Relaxed point defects in Y2STe2 (Fddd)

Each is one defect in a periodic cell, named by the atoms that it adds and removes. Nearby atoms may have rearranged, and its site needn't be the most stable one. Unless it was free, the lattice is the bulk crystal's, which may come from another functional.

Te in place of one Y atom (S12Te25Y23, charge -2, atomic moments summing to 0.6 μB), loosely relaxed in r2SCAN+rVV10:
60
Lattice="10.94 0 0 5.47 0 -12.741 5.47 13.3837 0" pbc="T T T"
Te 9.409 1.19 -11.662
Te 15.383 5.661 -11.679
Te 14.781 9.936 -11.656
Te 9.927 10.173 -11.65
Te 5.803 1.019 -11.563
Te 13.987 1.029 -11.569
Te 9.309 5.492 -11.638
Y 12.344 5.545 -11.568
Y 17.814 10.064 -11.601
Y 15.286 3.275 -9.705
Y 14.974 12.297 -9.653
S 12.354 3.762 -9.559
S 12.349 7.412 -9.587
Y 9.615 7.818 -9.636
S 17.818 8.208 -9.599
S 17.762 11.841 -9.566
Y 9.557 3.303 -9.489
Y 15.089 7.796 -9.5
Y 9.652 12.325 -9.502
S 12.325 12.481 -9.205
S 6.961 3.237 -9.074
Y 12.358 5.565 -7.57
Y 17.801 10.041 -7.567
Te 9.941 0.998 -7.462
Y 6.908 1.149 -7.488
Te 3.859 1.234 -7.483
Te 15.362 5.491 -7.5
Te 9.352 5.711 -7.473
Te 9.884 9.958 -7.484
Te 14.784 10.101 -7.472
Te 18.081 12.161 -5.369
Te 12.072 3.444 -5.331
Te 12.645 7.741 -5.302
Te 6.578 7.855 -5.338
Te 7.193 3.267 -5.2
Y 4.157 3.376 -5.227
Y 9.614 7.823 -5.241
Y 15.061 12.261 -5.198
Te 12.039 12.363 -5.234
Y 12.367 1.078 -3.298
Y 6.839 5.606 -3.264
Y 12.361 10.034 -3.25
S 9.614 0.734 -3.177
S 4.145 1.54 -3.216
S 4.119 5.175 -3.188
Y 12.33 5.589 -3.169
S 9.582 5.998 -3.211
S 9.62 9.618 -3.218
Y 6.824 10.022 -3.181
Y 6.868 1.109 -3.083
S 15.069 10.501 -3.132
Te 11.967 3.296 -1.262
Te 7.32 12.242 -1.338
Y 9.6 7.821 -1.189
Y 4.019 3.313 -1.13
Te 7.079 3.466 -1.104
Te 6.573 7.716 -1.099
Te 12.636 7.887 -1.103
Te 12.05 12.149 -1.115
Y 15.23 12.423 -1.036

Y in place of one S atom (S11Te24Y25, charge +3), relaxed in r2SCAN+rVV10:
60
Lattice="10.94 0 0 5.47 0 -12.741 5.47 13.3837 0" pbc="T T T"
Te 14.727 0.939 -11.69
Y 6.829 1.07 -11.653
Te 9.863 1.14 -11.688
Te 14.747 9.935 -11.686
Te 9.889 10.11 -11.666
Y 12.303 5.544 -11.628
Te 15.391 5.609 -11.567
Y 17.784 10.041 -11.649
Te 9.214 5.395 -11.547
Y 14.85 3.105 -9.677
S 12.306 3.737 -9.559
Y 6.841 5.427 -9.566
S 12.305 7.332 -9.556
Y 9.696 7.933 -9.635
S 17.772 8.128 -9.553
S 17.777 11.775 -9.557
Y 15.031 12.236 -9.632
S 12.304 12.751 -9.556
Y 14.916 7.937 -9.47
Y 9.576 12.233 -9.477
Y 9.764 3.103 -9.448
Te 15.407 5.39 -7.575
Y 6.85 1.08 -7.464
Y 12.314 5.539 -7.489
Te 9.218 5.599 -7.549
Y 17.775 10.047 -7.462
Te 9.889 0.945 -7.422
Te 3.817 1.146 -7.43
Te 9.873 9.93 -7.423
Te 14.727 10.117 -7.443
Te 7.148 3.24 -5.276
Te 12.017 3.409 -5.31
Te 12.594 7.662 -5.32
Te 6.52 7.854 -5.278
Te 18.089 12.14 -5.257
Te 12.012 12.334 -5.284
Y 4.119 3.286 -5.165
Y 9.545 7.769 -5.175
Y 15.043 12.222 -5.172
Y 12.291 1.081 -3.255
Y 12.317 9.998 -3.273
S 9.572 0.691 -3.184
S 4.103 1.459 -3.187
S 4.102 5.144 -3.186
Y 6.833 5.544 -3.239
S 9.572 5.928 -3.185
S 9.574 9.598 -3.189
S 15.043 10.371 -3.188
Y 6.852 1.079 -3.114
Y 12.308 5.539 -3.132
Y 6.836 9.995 -3.102
Y 4.078 3.286 -1.209
Y 9.592 7.775 -1.198
Y 15.036 12.217 -1.201
Te 11.992 3.24 -1.09
Te 7.119 3.409 -1.061
Te 6.542 7.668 -1.053
Te 12.616 7.85 -1.098
Te 11.992 12.137 -1.114
Te 7.126 12.33 -1.091

Y in place of one S atom (S11Te24Y25, charge +5), loosely relaxed in r2SCAN+rVV10:
60
Lattice="10.94 0 0 5.47 0 -12.741 5.47 13.3837 0" pbc="T T T"
Y 6.857 0.837 -11.896
Te 14.779 0.934 -11.737
Y 12.282 5.602 -11.677
Te 14.735 9.957 -11.678
Te 9.903 10.137 -11.668
Y 17.78 10.098 -11.662
Te 9.833 1.181 -11.646
Te 15.398 5.609 -11.558
Te 9.171 5.345 -11.504
Y 14.74 3.108 -9.754
S 12.306 3.815 -9.561
Y 6.842 5.678 -9.563
S 12.308 7.329 -9.553
Y 9.737 7.991 -9.636
S 17.777 8.238 -9.556
S 17.778 11.828 -9.553
Y 15.039 12.25 -9.616
S 12.307 12.91 -9.552
Y 14.878 7.994 -9.462
Y 9.572 12.252 -9.485
Y 9.872 3.113 -9.39
Te 15.449 5.327 -7.624
Te 9.215 5.592 -7.558
Te 3.836 1.198 -7.477
Te 9.83 0.953 -7.38
Y 12.335 5.59 -7.438
Te 9.881 9.952 -7.424
Te 14.707 10.141 -7.435
Y 17.775 10.096 -7.446
Y 6.81 0.859 -7.219
Te 6.529 7.792 -5.356
Te 7.161 3.196 -5.282
Te 12.021 3.429 -5.328
Te 12.623 7.663 -5.297
Te 18.083 12.163 -5.281
Y 4.128 3.291 -5.154
Y 9.558 7.765 -5.179
Te 11.965 12.239 -5.148
Y 15.042 12.177 -5.137
Y 12.288 1.092 -3.314
Y 6.835 5.529 -3.252
S 9.573 0.666 -3.183
S 4.103 1.468 -3.182
S 4.098 5.141 -3.182
S 9.567 5.934 -3.179
S 9.569 9.576 -3.196
Y 6.819 9.92 -3.203
Y 12.319 9.919 -3.19
S 15.038 10.307 -3.196
Y 6.86 1.098 -3.053
Y 12.299 5.531 -3.11
Y 4.076 3.29 -1.209
Y 9.584 7.785 -1.196
Te 7.185 12.223 -1.229
Y 15.042 12.162 -1.242
Te 11.987 3.189 -1.078
Te 6.518 7.674 -1.078
Te 12 12.153 -1.103
Te 7.122 3.431 -1.034
Te 12.611 7.807 -1.022

Y in place of one S atom (S11Te24Y25, charge +4, atomic moments summing to 0.4 μB), loosely relaxed in r2SCAN+rVV10:
60
Lattice="10.94 0 0 5.47 0 -12.741 5.47 13.3837 0" pbc="T T T"
Y 6.839 0.955 -11.773
Te 14.748 0.944 -11.711
Te 9.848 1.163 -11.661
Te 14.74 9.945 -11.685
Te 9.894 10.123 -11.667
Y 17.78 10.064 -11.652
Y 12.293 5.568 -11.648
Te 15.389 5.611 -11.567
Te 9.204 5.389 -11.535
Y 14.818 3.119 -9.7
S 12.307 3.757 -9.557
Y 6.838 5.521 -9.562
S 12.309 7.329 -9.555
Y 9.719 7.962 -9.635
S 17.777 8.16 -9.555
S 17.778 11.799 -9.555
Y 15.037 12.24 -9.628
S 12.306 12.804 -9.556
Y 14.898 7.967 -9.469
Y 9.574 12.244 -9.483
Y 9.796 3.122 -9.423
Te 15.412 5.381 -7.584
Te 3.823 1.167 -7.451
Te 9.218 5.602 -7.548
Y 12.321 5.565 -7.465
Y 17.776 10.066 -7.458
Te 9.863 0.946 -7.408
Te 9.877 9.944 -7.427
Te 14.72 10.127 -7.438
Y 6.833 0.965 -7.344
Te 7.16 3.218 -5.278
Te 12.02 3.421 -5.318
Te 12.608 7.664 -5.308
Te 6.519 7.821 -5.315
Te 18.091 12.15 -5.268
Y 4.127 3.288 -5.167
Y 9.549 7.774 -5.178
Y 15.049 12.198 -5.152
Te 11.992 12.293 -5.227
Y 12.289 1.089 -3.287
S 9.572 0.681 -3.185
S 4.103 1.469 -3.185
S 4.1 5.137 -3.186
Y 6.834 5.536 -3.248
S 9.569 5.935 -3.184
S 9.571 9.59 -3.189
Y 12.317 9.961 -3.23
S 15.04 10.339 -3.189
Y 6.855 1.09 -3.085
Y 12.304 5.537 -3.124
Y 6.826 9.958 -3.149
Y 4.076 3.289 -1.204
Y 9.59 7.78 -1.196
Y 15.033 12.193 -1.222
Te 7.152 12.286 -1.151
Te 11.988 3.218 -1.091
Te 7.123 3.423 -1.052
Te 6.532 7.667 -1.065
Te 12.618 7.825 -1.061
Te 11.992 12.146 -1.107

Y in place of one Te atom (S12Te23Y25, charge +1), loosely relaxed in r2SCAN+rVV10:
60
Lattice="10.94 0 0 5.47 0 -12.741 5.47 13.3837 0" pbc="T T T"
Te 14.666 1.205 -11.76
Te 9.908 1.225 -11.661
Te 9.288 5.486 -11.666
Te 15.292 5.546 -11.74
Y 6.847 1.104 -11.564
Y 12.268 5.622 -11.557
Te 14.714 9.918 -11.635
Y 17.751 10.023 -11.577
Te 9.847 10.169 -11.633
S 6.83 2.947 -9.557
Y 15.037 3.364 -9.557
S 12.305 3.763 -9.573
S 12.298 7.397 -9.557
Y 9.548 7.808 -9.626
S 17.755 8.193 -9.558
S 17.764 11.868 -9.561
Y 15.036 12.256 -9.617
S 12.269 12.695 -9.576
Y 9.568 3.36 -9.499
Y 15.038 7.825 -9.457
Y 9.536 12.266 -9.462
Te 9.864 1.043 -7.48
Y 6.831 1.136 -7.523
Te 3.781 1.196 -7.47
Te 15.339 5.508 -7.453
Y 12.288 5.571 -7.529
Te 9.243 5.661 -7.471
Te 9.852 9.95 -7.467
Y 17.742 10.042 -7.509
Te 14.718 10.145 -7.449
Te 12.585 7.719 -5.287
Te 18.09 12.173 -5.255
Te 12.024 12.325 -5.314
Te 7.134 3.248 -5.198
Y 4.108 3.34 -5.221
Te 12.01 3.44 -5.249
Y 9.554 7.771 -5.244
Te 6.534 7.874 -5.244
Y 15.062 12.354 -5.203
Y 12.328 1.091 -3.26
Y 12.312 10.025 -3.265
Y 6.725 1.012 -3.171
S 4.104 1.537 -3.182
S 4.115 5.142 -3.152
Y 6.747 5.6 -3.226
S 9.569 9.54 -3.196
S 15.041 10.525 -3.203
Y 12.379 5.631 -3.144
Y 6.834 10.05 -3.103
S 9.524 0.938 -3.045
S 9.544 5.73 -3.03
Y 9.214 3.307 -1.459
Y 4.315 3.342 -1.14
Te 12.227 3.293 -1.082
Te 6.522 7.735 -1.083
Y 9.556 7.802 -1.131
Te 12.596 7.883 -1.096
Te 11.973 12.145 -1.1
Y 15.008 12.27 -1.147
Te 7.102 12.372 -1.078

Y in place of one Te atom (S12Te23Y25, charge +3), relaxed in r2SCAN+rVV10:
60
Lattice="10.94 0 0 5.47 0 -12.741 5.47 13.3837 0" pbc="T T T"
Te 14.65 1.202 -11.762
Te 15.25 5.512 -11.758
Te 9.876 1.228 -11.669
Te 9.239 5.477 -11.667
Te 9.839 10.165 -11.651
Y 6.833 1.115 -11.555
Te 14.693 9.91 -11.649
Y 17.735 10.027 -11.587
Y 12.224 5.636 -11.512
S 6.795 2.955 -9.558
S 12.268 3.75 -9.56
Y 9.519 7.819 -9.632
S 17.728 8.186 -9.568
S 17.736 11.875 -9.574
Y 15.002 12.266 -9.649
S 12.244 12.686 -9.579
Y 9.537 3.353 -9.475
Y 14.997 3.355 -9.543
S 12.283 7.421 -9.548
Y 15.017 7.803 -9.478
Y 9.503 12.278 -9.491
Y 17.735 10.04 -7.555
Te 9.835 1.02 -7.467
Y 6.802 1.131 -7.542
Te 3.755 1.189 -7.454
Y 12.265 5.566 -7.527
Te 9.222 5.668 -7.462
Te 9.828 9.958 -7.467
Te 14.697 10.123 -7.473
Te 15.317 5.505 -7.448
Te 12.553 7.725 -5.294
Y 9.524 7.804 -5.27
Te 6.502 7.909 -5.274
Te 18.029 12.18 -5.271
Te 11.971 12.31 -5.328
Y 14.999 12.258 -5.285
Te 7.118 3.23 -5.185
Y 4.078 3.342 -5.22
Te 11.98 3.443 -5.246
Y 12.325 1.08 -3.285
Y 6.732 5.639 -3.302
Y 6.678 0.965 -3.193
S 4.104 5.153 -3.162
S 9.53 9.545 -3.195
Y 12.268 10.016 -3.245
S 14.997 10.533 -3.198
S 4.067 1.54 -3.147
Y 12.368 5.633 -3.142
Y 6.794 10.039 -3.09
S 9.48 0.978 -2.988
S 9.519 5.707 -3.004
Y 9.248 3.349 -1.426
Te 12.217 3.288 -1.077
Y 4.302 3.366 -1.137
Te 6.482 7.687 -1.083
Y 9.517 7.802 -1.14
Te 12.562 7.879 -1.083
Te 11.938 12.162 -1.091
Y 14.978 12.27 -1.137
Te 7.075 12.38 -1.082

Y in place of one Te atom (S12Te23Y25, charge +5), relaxed in r2SCAN+rVV10:
60
Lattice="10.94 0 0 5.47 0 -12.741 5.47 13.3837 0" pbc="T T T"
Te 14.677 1.122 -11.686
Te 9.864 1.287 -11.679
Te 9.303 5.49 -11.636
Te 15.28 5.601 -11.64
Te 14.72 9.91 -11.591
Te 9.868 10.099 -11.603
Y 6.777 1.135 -11.51
Y 17.762 10.011 -11.517
Y 12.305 5.735 -11.345
S 17.75 11.93 -9.591
Y 15.034 12.283 -9.641
S 12.279 12.674 -9.569
S 6.82 2.951 -9.5
Y 15.012 3.351 -9.542
S 12.287 3.787 -9.494
Y 9.52 7.825 -9.548
S 17.77 8.188 -9.508
Y 9.519 12.31 -9.507
Y 9.556 3.367 -9.433
S 12.301 7.493 -9.43
Y 15.087 7.787 -9.419
Y 6.848 1.061 -7.573
Y 17.771 10.123 -7.593
Y 12.295 5.622 -7.495
Te 9.859 10.006 -7.465
Te 14.73 10.143 -7.477
Te 9.86 1.029 -7.415
Te 3.822 1.197 -7.379
Te 9.252 5.659 -7.364
Te 15.349 5.46 -7.339
Te 12.62 7.778 -5.29
Y 9.575 7.925 -5.264
Te 6.504 8.066 -5.333
Te 18.104 12.144 -5.256
Te 11.997 12.224 -5.346
Y 4.12 3.31 -5.186
Te 12.069 3.395 -5.247
Y 15.056 12.179 -5.246
Te 7.14 3.218 -4.968
Y 9.728 3.32 -3.519
Y 6.677 5.929 -3.456
Y 6.686 0.713 -3.156
Y 12.484 0.857 -3.193
S 9.517 5.946 -3.155
Y 12.32 9.997 -3.189
S 9.541 0.697 -3.124
S 4.139 1.557 -3.054
S 4.149 5.108 -3.084
Y 12.467 5.796 -3.089
S 9.573 9.585 -3.122
S 15.049 10.47 -3.128
Y 6.845 10.059 -3.021
Te 11.831 3.267 -1.199
Te 6.498 7.635 -1.057
Y 3.839 3.36 -1.038
Y 9.548 7.828 -1.045
Te 12.603 7.88 -1.009
Te 11.959 12.12 -1.01
Y 15.016 12.197 -1.027
Te 7.128 12.312 -0.954

Y in place of one Te atom (S12Te23Y25, charge +2, atomic moments summing to 0.5 μB), relaxed in r2SCAN+rVV10:
60
Lattice="10.94 0 0 5.47 0 -12.741 5.47 13.3837 0" pbc="T T T"
Te 14.678 1.189 -11.756
Te 15.299 5.533 -11.753
Te 9.906 1.222 -11.668
Te 9.276 5.483 -11.67
Y 6.856 1.113 -11.562
Te 14.72 9.919 -11.641
Y 17.76 10.027 -11.572
Te 9.859 10.165 -11.641
Y 12.271 5.629 -11.541
S 6.827 2.956 -9.56
Y 15.032 3.365 -9.562
S 12.3 3.748 -9.57
S 12.299 7.417 -9.555
Y 9.543 7.815 -9.63
S 17.751 8.185 -9.56
S 17.764 11.874 -9.558
Y 15.033 12.264 -9.626
S 12.271 12.692 -9.575
Y 9.568 3.355 -9.492
Y 15.033 7.816 -9.468
Y 9.533 12.269 -9.472
Te 9.873 1.037 -7.472
Y 6.838 1.138 -7.531
Te 3.789 1.201 -7.461
Y 12.293 5.565 -7.541
Te 9.252 5.664 -7.467
Te 9.855 9.945 -7.459
Y 17.753 10.039 -7.525
Te 14.727 10.138 -7.454
Te 15.339 5.506 -7.449
Te 12.576 7.713 -5.29
Te 6.531 7.893 -5.266
Te 18.079 12.181 -5.265
Te 12.02 12.32 -5.327
Y 4.109 3.344 -5.211
Te 7.147 3.252 -5.183
Te 12.013 3.446 -5.248
Y 9.546 7.778 -5.243
Y 15.045 12.331 -5.216
Y 12.346 1.094 -3.257
Y 12.306 10.027 -3.26
Y 6.738 0.989 -3.171
S 4.112 1.532 -3.165
S 4.12 5.157 -3.156
Y 6.748 5.643 -3.247
S 9.567 9.545 -3.193
S 15.035 10.52 -3.198
Y 12.38 5.623 -3.125
Y 6.833 10.042 -3.104
S 9.538 0.922 -3.049
S 9.54 5.726 -3.021
Y 9.19 3.304 -1.463
Te 12.211 3.286 -1.068
Y 4.301 3.353 -1.139
Te 6.512 7.742 -1.068
Y 9.547 7.802 -1.134
Te 12.592 7.889 -1.086
Te 11.968 12.147 -1.087
Y 15.005 12.263 -1.145
Te 7.102 12.372 -1.073

Y in place of one Te atom (S12Te23Y25, charge +4, atomic moments summing to 0.4 μB), relaxed in r2SCAN+rVV10:
60
Lattice="10.94 0 0 5.47 0 -12.741 5.47 13.3837 0" pbc="T T T"
Te 14.696 1.105 -11.686
Te 9.866 1.269 -11.678
Te 15.293 5.607 -11.651
Te 9.277 5.488 -11.642
Te 14.725 9.929 -11.589
Te 9.868 10.114 -11.594
Y 6.797 1.136 -11.515
Y 17.765 10.021 -11.509
Y 12.296 5.648 -11.44
Y 15.014 3.346 -9.565
Y 9.538 7.815 -9.571
S 17.752 11.903 -9.552
Y 15.034 12.286 -9.627
S 12.28 12.671 -9.56
S 6.818 2.958 -9.508
S 12.284 3.76 -9.51
S 12.298 7.435 -9.502
S 17.766 8.179 -9.513
Y 9.52 12.311 -9.495
Y 9.552 3.361 -9.448
Y 15.066 7.782 -9.441
Y 6.84 1.076 -7.561
Y 17.761 10.07 -7.556
Y 12.282 5.61 -7.519
Te 9.856 9.991 -7.463
Te 14.722 10.133 -7.475
Te 9.859 1.027 -7.425
Te 3.803 1.208 -7.388
Te 15.332 5.466 -7.375
Te 9.249 5.665 -7.396
Te 12.6 7.767 -5.294
Y 9.562 7.902 -5.257
Te 6.508 7.969 -5.278
Te 18.084 12.137 -5.257
Y 15.038 12.19 -5.251
Te 11.986 12.299 -5.291
Y 4.112 3.33 -5.207
Te 11.994 3.415 -5.185
Te 7.167 3.232 -5.058
Y 9.657 3.333 -3.342
Y 6.695 5.819 -3.305
Y 12.476 0.88 -3.206
Y 12.307 10.019 -3.208
S 9.557 0.692 -3.119
Y 6.707 0.84 -3.09
S 4.132 1.56 -3.105
S 4.117 5.14 -3.143
Y 12.451 5.791 -3.08
S 9.541 5.975 -3.14
S 9.565 9.593 -3.132
S 15.038 10.473 -3.139
Y 6.833 10.043 -3.043
Te 11.929 3.262 -1.186
Y 4.014 3.38 -1.077
Te 6.507 7.701 -1.02
Y 9.55 7.85 -1.042
Te 12.599 7.906 -1.017
Te 11.971 12.13 -1.018
Y 15.023 12.198 -1.033
Te 7.125 12.314 -0.976
